Relaxed surfaces of Al2PbTe (I-42d)

Miller indices refer to the conventional cell with roughly a = 6.2 Å, c = 12.3 Å. A slab's termination, or an adsorbate's site, needn't be the most stable one. Unless it was free, the lattice is the bulk crystal's, which may come from another functional.

A (001) slab (8 Al, 4 Pb and 4 Te atoms), relaxed in r2SCAN+rVV10:
16
Lattice="6.2582 0 0 0 6.2582 0 0 0 27.0091" pbc="T T F"
Pb 6.026 0.189 8.328
Te 3.339 2.9 8.984
Al 1.205 4.404 9.308
Al 1.54 1.257 10.309
Al 4.841 4.812 10.303
Pb 0.155 3.109 11.805
Te 3.2 6.207 12.072
Al 4.77 1.729 13.448
Al 1.641 4.529 13.561
Te 0.071 0.051 14.937
Pb 3.284 3.149 15.204
Al 1.712 1.446 16.706
Al 4.669 5.001 16.7
Al 4.334 1.854 17.701
Te 0.21 3.358 18.025
Pb 2.896 6.069 18.681

A (001) slab (16 Al, 8 Pb and 8 Te atoms), relaxed in r2SCAN+rVV10 with the first 16 atoms held:
32
Lattice="6.2582 0 0 0 12.5164 0 0 0 25.4355" pbc="T T F"
Te 0 0 10.357
Pb 3.129 3.129 10.357
Te 0 6.258 10.357
Pb 3.129 9.387 10.357
Al 4.694 1.633 11.931
Al 1.565 4.625 11.931
Al 4.694 7.892 11.931
Al 1.565 10.883 11.931
Te 3.129 0 13.505
Pb 0 3.129 13.505
Te 3.129 6.258 13.505
Pb 0 9.387 13.505
Al 1.496 1.565 15.078
Al 4.762 4.694 15.078
Al 1.496 7.823 15.078
Al 4.762 10.952 15.078
Pb 2.727 5.623 7.159
Pb 2.727 11.882 7.159
Te 0.453 3.43 7.264
Te 0.453 9.688 7.264
Al 1.68 1.498 8.723
Al 1.68 7.756 8.723
Al 4.828 4.523 8.757
Al 4.828 10.782 8.757
Te 3.65 2.295 16.571
Pb 0.513 5.842 16.609
Te 3.65 8.553 16.571
Pb 0.513 12.1 16.609
Al 2.795 4.672 17.133
Al 2.795 10.931 17.133
Al 4.535 0.02 17.894
Al 4.535 6.278 17.894

A (110) slab (12 Al, 6 Pb and 6 Te atoms), relaxed in r2SCAN+rVV10:
24
Lattice="7.6944 0 0 -2.6044 7.2402 0 0 0 25.5803" pbc="T T F"
Pb -1.158 3.391 6.645
Te 3.835 0.053 7.273
Al -0.975 5.857 7.843
Al 4.176 2.7 7.868
Al -0.17 2.901 9.189
Te 7.642 0.072 9.414
Al 2.451 6.38 9.514
Pb 2.373 3.705 9.572
Te 6.271 3.685 11.564
Pb 3.815 0.081 11.702
Al 3.66 2.761 11.74
Al -1.338 6.435 11.698
Al -0.187 2.761 13.841
Pb 7.662 0.081 13.879
Al 2.509 6.435 13.882
Te 2.423 3.685 14.016
Pb 6.221 3.705 16.008
Al -1.396 6.38 16.067
Te 3.795 0.072 16.166
Al 3.677 2.901 16.391
Al 0.329 2.7 17.712
Al 2.873 5.857 17.737
Te -0.012 0.053 18.308
Pb 2.689 3.391 18.935

A (100) slab (16 Al, 8 Pb and 8 Te atoms), relaxed in r2SCAN+rVV10:
32
Lattice="6.2582 0 0 0 12.5891 0 0 0 27.074" pbc="T T F"
Pb 2.659 6.686 8.283
Al 5.852 11.2 8.263
Te 6.167 3.222 8.794
Pb 0.432 8.754 8.888
Te 3.331 12.524 8.969
Al 0.7 0.752 9.19
Al 1.579 4.949 10.23
Al 4.44 7.774 10.206
Al 1.552 10.913 10.409
Al 4.651 1.758 10.567
Pb 3.035 3.399 11.942
Pb 0.109 0.078 12.005
Te 6.147 6.378 11.976
Te 3.168 9.454 12.015
Al 1.683 1.685 13.486
Al 4.756 11.086 13.508
Al 4.631 4.792 13.566
Al 1.446 7.98 13.588
Te 3.24 0.083 15.098
Te 6.219 3.159 15.059
Pb 3.021 6.373 15.069
Pb 0.094 9.693 15.132
Al 4.736 8.052 16.507
Al 1.577 4.619 16.665
Al 1.551 11.243 16.844
Al 4.947 1.479 16.868
Al 2.429 7.047 17.884
Te 6.056 6.23 18.105
Pb 2.697 2.46 18.186
Te 3.22 9.517 18.28
Pb 0.47 0.391 18.791
Al 3.536 4.905 18.811

A (102) slab (20 Al, 10 Pb and 10 Te atoms), relaxed in r2SCAN+rVV10:
40
Lattice="6.2582 0 0 0 17.7523 0 0 0 23.3936" pbc="T T F"
Pb 3.364 6.721 6.596
Pb 3.365 11.154 6.662
Te 3.124 2.263 7.31
Te 3.109 15.602 7.28
Al 2.069 8.972 7.692
Al 1.88 13.158 7.796
Al 2.063 4.727 7.892
Al 1.827 0.025 8.037
Al 4.367 6.687 9.174
Al 4.446 11.068 9.208
Te 6.152 8.857 9.415
Pb 6.051 13.233 9.445
Te 6.136 4.49 9.508
Al 4.609 15.492 9.528
Pb 5.991 0.026 9.621
Al 4.553 2.269 9.628
Pb 3.059 6.653 11.528
Te 2.985 11.107 11.624
Al 1.441 0.089 11.72
Al 1.519 4.451 11.697
Al 1.441 8.813 11.674
Al 1.315 13.327 11.697
Te 2.985 15.548 11.77
Pb 3.059 2.249 11.865
Al 4.553 6.633 13.766
Pb 5.991 8.876 13.773
Te 6.136 4.412 13.885
Al 4.609 11.162 13.865
Pb 6.051 13.421 13.949
Te 6.152 0.045 13.978
Al 4.367 2.214 14.22
Al 4.446 15.586 14.185
Al 1.827 8.877 15.357
Al 2.063 4.175 15.502
Al 1.88 13.496 15.597
Al 2.069 17.682 15.701
Te 3.124 6.639 16.084
Te 3.109 11.052 16.113
Pb 3.365 15.5 16.731
Pb 3.364 2.18 16.797

A (211) slab (16 Al, 8 Pb and 8 Te atoms), relaxed in r2SCAN+rVV10 with the first 12 atoms held:
32
Lattice="7.6944 0 0 0.0593 11.7273 0 0 0 24.9466" pbc="T T F"
Te 1.302 2.518 10.625
Al 6.409 3.374 11.027
Te 0.059 10.058 11.308
Al 5.166 10.951 11.62
Pb 6.452 5.87 11.991
Al 3.92 6.69 12.273
Pb 5.149 1.683 12.674
Al 2.618 2.466 13.046
Te 3.907 9.223 13.357
Al 1.319 10.079 13.759
Te 2.604 5.035 14.04
Al 7.711 5.929 14.352
Pb 7.717 11.11 6.908
Te 6.754 8.255 7.777
Al 5.574 0.641 8.188
Te 5.387 3.318 8.469
Al 4.342 8.516 8.754
Pb 3.665 10.996 9.32
Al 1.093 11.718 9.443
Al 3.171 4.186 9.633
Pb 2.598 6.79 9.868
Al 7.674 7.536 10.202
Pb 1.334 0.834 14.843
Al 6.494 1.702 15.03
Pb 7.549 8.469 15.398
Al 4.912 9.091 15.974
Te 6.681 4.156 16.109
Al 3.389 1.944 16.224
Al 4.017 4.612 16.42
Te 5.201 0.062 16.828
Al 1.907 7.881 16.998
Pb 4.235 7.063 17.998
